Relaxed structures: BiZr on amorphous Al2O3

The learned potential PET-MAD made the oxide and the electrode by melting and quenching. DFT then relaxed the atoms toward forces of 0.1 eV/Å.

A periodic stack of oxide and electrode (Al58Bi21O87Zr20), relaxed in r2SCAN:
186
Lattice="10.5 0 0 0 10.5 0 0 0 27.3396" pbc="T T T"
O 1.453 2.104 0.008
Al 8.88 9.022 0.009
O 6.299 3.88 0.388
Al 3.034 6.136 0.423
Al 5.921 2.125 0.543
O 9.148 5.036 0.504
O 6.669 6.381 0.525
Al 0.431 0.729 0.71
O 4.15 1.7 0.703
O 2.93 4.434 0.709
Al 3.723 10.441 0.853
O 1.912 10.127 0.987
Al 2.81 2.824 1.086
O 1.182 6.437 1.056
Al 7.52 4.996 1.247
Al 1.357 8.251 1.179
Al 5.887 7.901 1.298
O 10.024 8.726 1.415
Al 10.318 5.639 1.712
O 4.332 6.875 1.673
O 5.095 9.679 1.69
O 10.295 1.48 2.156
O 6.405 1.661 2.182
O 9.185 6.631 2.661
O 2.465 2.6 2.824
O 2.204 8.045 2.788
O 6.84 8.082 2.758
Al 6.453 10.351 2.765
O 0.367 4.417 2.858
O 7.491 4.536 2.906
O 8.245 10.188 2.855
Al 0.695 2.685 3.113
Al 8.911 8.489 3.054
Al 3.557 6.859 3.297
Al 6.714 2.982 3.406
Al 9.281 0.866 3.775
O 2.88 5.303 3.801
Al 8.264 5.907 4.064
O 8.046 2.167 4.173
O 5.147 3.286 4.201
Al 1.335 8.554 4.185
O 10.373 9.517 4.177
Al 3.244 3.522 4.255
Al 0.961 5.237 4.443
O 5.972 9.93 4.393
O 0.171 1.821 4.52
Al 6.325 8.004 4.562
O 4.439 7.657 4.678
O 8.379 7.8 4.684
O 6.611 6.16 4.848
O 9.637 5.235 5.008
O 1.063 6.983 4.993
O 2.433 9.494 5.136
O 1.623 3.757 5.225
O 3.541 2.014 5.576
O 8.841 0.467 5.785
Al 8.155 2.175 5.997
Al 5.132 2.797 6.011
Al 10.306 10.077 6.009
Al 2.877 0.46 6.091
Al 0.743 2.439 6.137
Al 3.567 8.414 6.076
Al 6.011 10.287 6.125
O 7.599 3.897 6.179
O 6.374 1.529 6.334
Al 6.503 5.245 6.372
O 6.74 8.668 6.419
Al 8.312 7.834 6.479
O 1.147 0.673 6.568
O 5.057 4.369 6.733
Al 9.203 4.747 6.682
O 4.306 9.981 6.652
O 9.699 2.974 6.768
Al 0.873 7.182 6.81
O 10.02 8.468 6.815
O 7.98 6.188 7.14
O 2.494 7.636 7.174
O 0.172 5.681 7.475
Bi 2.348 2.862 8.751
Zr 0.664 5.125 9.451
Bi 6.411 0.865 9.889
Bi 5.922 8.163 9.913
Bi 8.891 3.379 10.127
Zr 8.257 6.277 10.289
Bi 2.436 10.219 10.508
Bi 5.552 4.869 10.688
Bi 0.213 7.704 10.933
Zr 3.862 2.368 11.151
Zr 3.257 7.146 11.277
Zr 0.629 1.924 11.462
Zr 8.267 9.554 11.905
Bi 1.969 4.579 12.198
Zr 4.872 9.923 12.15
Zr 7.49 1.992 12.439
Zr 9.627 5.051 12.739
Zr 6.694 6.964 12.729
Zr 1.332 9.473 13.318
Zr 4.562 4.81 13.606
Bi 4.962 1.734 13.9
Bi 3.984 7.853 14.046
Bi 9.849 1.163 14.06
Bi 9.257 7.805 14.281
Zr 2.283 2.692 14.514
Bi 7.407 4.333 14.463
Zr 1.475 6.272 14.674
Zr 6.707 9.822 14.674
Zr 3.603 10.403 15.667
Bi 0.116 4.063 16.105
Zr 7.195 6.688 16.246
Zr 5.543 3.116 16.497
Bi 3.607 5.292 16.507
Zr 8.244 2.006 16.65
Bi 1.343 8.659 16.636
Zr 0.459 1.007 16.967
Bi 8.438 9.393 17.231
Bi 5.077 8.465 17.292
Bi 2.976 2.243 17.651
Bi 5.99 0.794 18.311
Bi 7.561 4.53 18.369
O 10.143 1.217 18.737
O 1.157 5.093 20.23
O 3.51 8.602 20.18
Al 10.39 0.943 20.423
O 6.582 7.215 20.41
Al 6.221 5.229 20.678
O 0.588 9.752 20.704
Al 4.897 7.765 20.793
O 4.582 5.99 21.109
Al 2.161 9.055 21.117
O 5.479 3.629 21.234
O 9.647 7.386 21.224
O 0.4 2.287 21.34
Al 0.568 6.318 21.263
Al 1.133 3.806 21.392
Al 7.9 7.164 21.545
O 9.12 0.451 21.586
Al 9.675 9.223 21.827
O 1.782 7.465 21.938
Al 4.087 4.589 22.069
O 2.697 3.466 22.167
O 5.207 8.944 22.154
O 6.709 0.854 22.312
O 7.335 5.645 22.278
O 8.004 8.679 22.456
Al 5.797 2.393 22.564
O 0.358 5.038 22.593
O 2.512 10.058 22.6
Al 8.311 1.445 22.838
Al 6.658 9.68 22.86
O 7.502 3.038 23.167
O 4.359 1.196 23.276
Al 4.191 9.865 23.313
O 10.493 9.37 23.405
O 4.805 3.611 23.513
O 3.469 5.692 23.523
Al 2.51 7.123 23.507
Al 3.215 2.497 23.615
Al 1.28 0.05 23.786
Al 7.449 4.703 23.784
O 1.618 1.71 24.292
Al 0.131 5.381 24.251
O 3.478 8.398 24.292
O 8.663 0.784 24.395
O 5.873 9.727 24.449
O 0.988 6.926 24.498
O 8.912 5.189 24.73
Al 4.278 4.777 24.811
Al 0.129 8.457 24.918
O 6.191 5.013 25.052
O 3.169 3.399 25.241
O 1.427 9.657 25.381
O 0.546 4.241 25.575
Al 1.602 2.835 25.733
Al 2.945 8.897 25.88
Al 8.403 1.239 26.027
O 9.431 8.088 26.031
Al 9.384 4.318 26.249
Al 5.991 9.955 26.169
O 4.198 5.817 26.326
O 8.725 2.819 26.462
O 4.224 9.913 26.547
O 6.641 1.066 26.622
Al 5.825 5.347 26.732
O 9.478 0.219 27.075
O 2.575 7.839 27.171
O 7.007 8.956 27.312

A periodic stack of oxide and electrode (Al58Bi21O87Zr20), relaxed in r2SCAN:
186
Lattice="10.5 0 0 0 10.5 0 0 0 26.9212" pbc="T T T"
O 4.307 5.522 0.045
O 5.042 2.572 0.115
O 7.173 4.301 0.142
O 0.051 7.568 0.152
O 6.246 10.446 0.321
Al 6.126 8.727 0.444
Al 5.503 4.285 0.476
O 0.737 1.808 0.642
Al 1.022 3.578 0.769
O 7.822 8.147 0.794
Al 2.785 5.558 0.98
Al 6.097 1.432 1.117
Al 8.287 3.713 1.315
O 0.678 9.812 1.299
O 4.71 8.433 1.405
O 7.8 1.966 1.586
O 2.635 3.829 1.592
O 10.031 4.081 1.559
O 2.071 6.903 1.905
Al 0.626 8.055 1.906
Al 1.068 0.83 2.161
O 5.228 4.318 2.282
O 9.676 7.035 2.545
O 5.064 1.643 2.577
Al 8.085 7.859 2.607
Al 3.856 3.048 2.655
O 8.025 4.769 2.707
Al 8.489 0.847 2.83
O 2.626 1.182 2.844
O 6.454 7.068 2.826
Al 4.886 7.96 3.043
O 8.157 9.588 2.973
Al 6.429 5.318 3.143
Al 9.83 5.277 3.051
O 10.196 1.185 3.257
O 1.117 5.205 3.516
Al 4.104 0.533 3.588
Al 2.067 6.736 3.743
O 1.182 8.324 3.808
O 3.887 6.717 3.867
O 4.71 9.43 4.089
O 7.59 1.079 4.263
O 3.411 3.606 4.304
Al 1.782 4.188 4.807
O 9.441 5.215 4.827
O 8.068 7.806 4.804
Al 7.96 9.597 4.839
O 6.551 5.392 4.88
O 4.112 1.244 5.195
Al 10.324 1.326 5.159
O 0.534 3.027 5.177
Al 8.106 6.189 5.439
Al 0.556 9.112 5.356
O 9.567 10.102 5.354
O 1.352 0.284 5.585
O 2.329 5.864 5.607
Al 4.165 6.261 5.654
Al 4.284 2.982 5.813
Al 7.306 1.466 5.918
Al 5.071 9.352 5.992
O 6.099 2.735 6.133
O 6.694 10.174 6.066
O 8.948 2.238 6.158
Al 9.648 3.959 6.169
O 5.011 7.641 6.185
Al 2.801 0.869 6.38
Al 6.426 4.444 6.405
O 4.668 4.726 6.433
O 0.551 7.821 6.486
O 2.841 2.627 6.842
O 8.042 4.984 6.844
Al 1.207 6.351 7.035
O 3.728 9.992 7.043
O 0.473 4.714 7.195
Zr 2.055 3.779 8.527
Bi 2.99 6.561 9.168
Zr 3.601 9.912 9.176
Bi 0.749 1.079 9.32
Bi 4.654 2.181 9.639
Bi 7.88 1.724 9.716
Bi 6.427 9.144 9.66
Bi 6.291 5.924 10.754
Bi 1.225 8.937 10.937
Bi 0.627 3.827 11.099
Zr 3.663 4.548 11.318
Zr 4.128 8.028 11.741
Zr 2.63 1.252 11.848
Zr 5.627 0.417 12.071
Zr 9.818 0.815 12.108
Zr 7.362 3.252 12.212
Zr 7.324 8.467 12.397
Bi 8.392 5.873 13.336
Bi 2.065 6.229 13.331
Bi 4.851 3.017 13.662
Zr 1.773 3.123 13.835
Zr 5.367 6.117 13.907
Bi 9.719 9.036 13.962
Zr 2.272 9.38 13.963
Bi 9.402 2.713 14.384
Bi 5.237 9.045 14.508
Zr 7.279 0.72 14.756
Zr 3.848 1.02 15.451
Zr 0.055 5.27 15.466
Zr 7.144 4.331 15.66
Zr 7.709 7.773 15.736
Zr 0.411 0.519 15.787
Bi 2.645 6.447 16.49
Bi 1.817 2.982 16.972
Bi 2.491 9.52 17.241
Bi 6.064 2.013 17.306
Zr 9.295 2.863 17.43
Bi 5.683 6.371 17.407
Bi 8.467 10.2 17.433
Zr 5.49 9.585 17.789
Bi 9.145 6.013 17.939
O 9.01 2.715 19.522
O 3.817 7.627 19.948
O 5.427 10.108 19.901
O 2.037 4.976 20.101
Al 2.49 6.598 20.342
O 0.981 7.533 20.513
Al 9.728 1.568 20.727
Al 7.984 3.452 20.745
Al 4.234 9.086 20.735
O 2.722 10.114 20.742
Al 6.356 0.841 20.803
O 0.926 2.195 20.834
O 6.295 2.717 20.77
Al 9.04 6.562 20.81
O 10.385 10.344 20.756
O 8.062 0.557 20.919
O 3.357 2.626 20.924
Al 1.191 9.202 20.879
Al 1.835 3.684 21.137
O 7.844 5.173 21.17
O 8.406 8.109 21.206
Al 2.353 1.218 21.318
Al 4.794 3.463 21.434
Al 8.907 9.672 21.592
O 5.025 5.222 21.679
O 9.048 2.717 22.036
O 2.71 6.597 22.187
O 10.004 6.26 22.337
O 5.717 0.697 22.449
O 4.724 8.611 22.368
Al 6.63 5.231 22.453
Al 1.083 7.119 22.627
Al 4.427 6.784 22.67
O 1.106 8.884 22.655
O 1.924 0.944 23.026
O 1.887 3.779 23.003
O 4.566 3.137 23.188
O 6.922 3.735 23.331
O 6.309 6.693 23.308
O 9.403 10.15 23.276
Al 5.968 2.065 23.683
Al 8.544 3.08 23.702
Al 5.192 9.881 23.723
Al 0.679 10.244 23.734
Al 3.391 4.177 23.988
Al 1.549 2.334 24.086
Al 9.669 5.968 24.077
O 4.001 5.832 24.292
O 6.914 9.393 24.259
O 7.684 1.655 24.384
O 0.796 6.607 24.391
O 9.434 4.326 24.473
Al 8.276 0.019 24.607
Al 6.982 7.654 24.574
O 4.982 0.975 24.728
O 4.164 8.837 24.813
O 0.307 1.383 24.883
O 8.659 7.247 24.989
O 2.853 2.908 25.205
O 1.192 9.547 25.299
Al 4.307 6.912 25.721
Al 2.85 9.284 25.866
Al 3.937 1.63 25.965
O 5.968 7.486 26.004
Al 1.182 6.718 26.065
O 9.217 10.011 26.056
O 2.727 7.511 26.326
Al 0.458 0.313 26.441
Al 9.075 8.264 26.494
O 2.95 0.365 26.595
O 1.452 5.097 26.751

A periodic stack of oxide and electrode (Al58Bi21O87Zr20), relaxed in r2SCAN:
186
Lattice="10.5 0 0 0 10.5 0 0 0 27.8212" pbc="T T T"
O 8.044 9.636 0.01
Al 3.78 1.383 0.171
O 4.672 2.929 0.247
Al 9.303 5.354 0.3
Al 2.075 5.653 0.292
O 5.774 7.63 0.287
O 5.148 0.056 0.48
O 8.69 3.654 0.605
Al 4.529 8.909 0.558
Al 6.358 3.281 0.679
Al 9.875 9.665 0.669
O 0.448 5.103 0.787
Al 6.857 0.074 0.893
O 8.289 6.535 0.909
O 1.245 9.691 0.862
O 9.878 0.895 0.962
O 7.208 1.768 0.967
O 2.256 7.228 1.097
Al 1.269 0.94 1.416
Al 6.694 6.544 1.439
O 5.912 4.896 1.497
Al 8.939 2.195 1.718
O 2.594 4.642 1.884
O 3.083 1.371 1.964
O 9.549 8.793 2.156
Al 0.905 4.289 2.339
Al 4.282 4.809 2.312
O 4.06 8.979 2.268
O 0.383 2.583 2.379
Al 2.967 7.622 2.64
O 6.856 9.81 2.555
O 4.282 6.438 3.056
O 6.959 7.217 3.108
O 0.921 0.225 3.219
Al 8.096 8.632 3.152
O 8.201 2.159 3.3
Al 3.719 2.065 3.437
Al 0.284 9.115 3.405
Al 5.23 9.77 3.431
O 4.622 3.635 3.584
O 0.113 4.822 3.745
O 1.628 7.967 3.74
O 5.152 1.02 3.797
Al 0.702 1.768 3.98
Al 5.546 7.018 4.228
Al 6.883 1.591 4.287
O 2.252 2.583 4.396
O 9.317 8.816 4.499
O 5.149 8.606 4.685
O 7.441 0.303 5.289
Al 5.211 4.049 5.293
O 2.473 5.787 5.319
O 10.34 1.327 5.441
Al 10.126 4.989 5.369
O 5.949 5.712 5.351
Al 1.56 7.232 5.404
O 6.54 2.899 5.471
Al 2.388 4.066 5.617
O 10.444 6.632 5.822
O 8.518 4.752 5.997
Al 9.574 8.142 6.113
Al 8.848 0.57 6.161
O 1.061 8.768 6.21
O 3.9 3.652 6.284
O 0.703 3.815 6.296
Al 7.68 3.362 6.732
Al 7.224 5.919 6.676
O 8.04 7.471 6.723
Al 0.122 2.296 6.953
O 8.825 2.124 7.197
O 9.391 9.68 7.174
Al 0.718 9.804 7.588
O 6.783 4.503 7.728
O 0.898 1.044 7.88
Bi 4.995 7.445 8.377
Zr 7.71 8.498 8.665
Bi 2.575 4.043 9.322
Bi 4.886 2.037 9.372
Zr 6.108 4.878 9.741
Bi 1.417 8.461 9.733
Zr 1.616 1.114 10.005
Bi 8.783 6.267 10.196
Zr 4.335 9.868 10.158
Bi 7.662 0.186 10.669
Zr 3.57 6.5 10.749
Zr 6.292 7.779 11.384
Bi 0.527 3.589 11.659
Zr 9.564 8.783 11.878
Zr 3.411 2.112 12.12
Bi 7.729 3.335 12.382
Zr 2.234 9.56 12.369
Bi 4.95 4.824 12.698
Bi 5.06 10.388 13.143
Zr 9.55 5.99 13.155
Zr 0.333 0.981 13.287
Bi 1.766 6.765 13.288
Zr 7.997 0.66 14.017
Zr 4.471 7.598 14.101
Bi 7.526 7.99 14.155
Bi 2.104 3.222 14.674
Zr 5.112 2.554 14.816
Zr 9.617 3.545 14.833
Zr 10.43 8.933 14.792
Zr 6.848 5.16 14.98
Zr 2.771 0.098 15.16
Zr 1.719 6.513 16.244
Bi 9.181 6.32 16.439
Zr 0.033 1.174 16.512
Bi 4.417 5.413 16.518
Bi 7.534 2.453 16.704
Bi 8.094 9.82 16.917
Bi 4.187 8.705 17.074
Bi 3.413 1.921 17.385
Bi 0.635 4.001 17.655
Bi 1.129 9.126 17.674
O 8.917 5.651 19.814
Al 9.95 4.305 20.296
Al 9.828 6.86 20.621
O 0.36 8.229 20.58
O 0.387 2.77 20.703
O 9.037 0.38 20.944
O 3.287 4.124 20.945
O 0.597 5.506 20.999
O 2.541 1.099 21.219
Al 2.107 2.759 21.281
O 6.319 5.645 21.33
O 8.577 3.47 21.377
Al 9.529 1.908 21.486
O 8.482 7.802 21.586
Al 4.75 4.829 21.665
Al 2.065 5.399 22.019
Al 1.256 8.414 22.023
Al 9.018 9.499 21.956
Al 7.351 4.417 22.18
O 2.902 9.029 22.153
O 3.781 6.19 22.267
Al 7.059 7.007 22.258
Al 3.309 0.329 22.532
O 5.802 3.605 22.669
O 1.731 3.731 22.8
O 5.826 8.084 22.914
O 0.083 9.411 22.931
O 1.434 6.876 22.958
Al 4.006 7.841 22.997
O 7.817 9.963 23.242
O 9.64 1.83 23.27
O 3.652 1.943 23.372
O 7.819 5.741 23.39
O 4.433 10.082 23.724
Al 6.18 9.724 23.913
Al 5.273 2.394 23.952
Al 8.39 0.952 24.343
O 6.57 1.251 24.348
Al 2.756 3.395 24.262
O 10.257 4.869 24.341
Al 10.357 3.074 24.379
Al 1.004 6.183 24.582
O 2.516 5.176 24.691
O 3.515 7.825 24.705
Al 0.106 9.205 24.67
O 10.157 7.426 24.775
Al 8.87 6.117 24.862
O 1.407 2.458 25.071
O 4.401 3.416 25.126
O 9.192 10.097 25.334
O 1.559 9.941 25.362
O 8.968 2.454 25.471
Al 3.877 9.513 25.482
O 5.733 9.078 25.604
O 5.208 6.03 25.826
Al 3.386 6.338 25.752
O 7.779 7.409 25.756
Al 1.952 1.053 26.022
O 3.695 0.72 26.19
Al 6.096 7.459 26.259
O 8.948 5.158 26.403
Al 8.671 8.773 26.423
O 1.678 6.745 26.481
Al 8.306 3.539 26.619
Al 4.877 4.273 26.573
O 6.606 3.795 26.803
O 3.37 8.735 27.101
O 3.479 5.16 27.229
O 10.253 8.491 27.179
Al 1.607 8.338 27.524
O 1.921 1.604 27.682
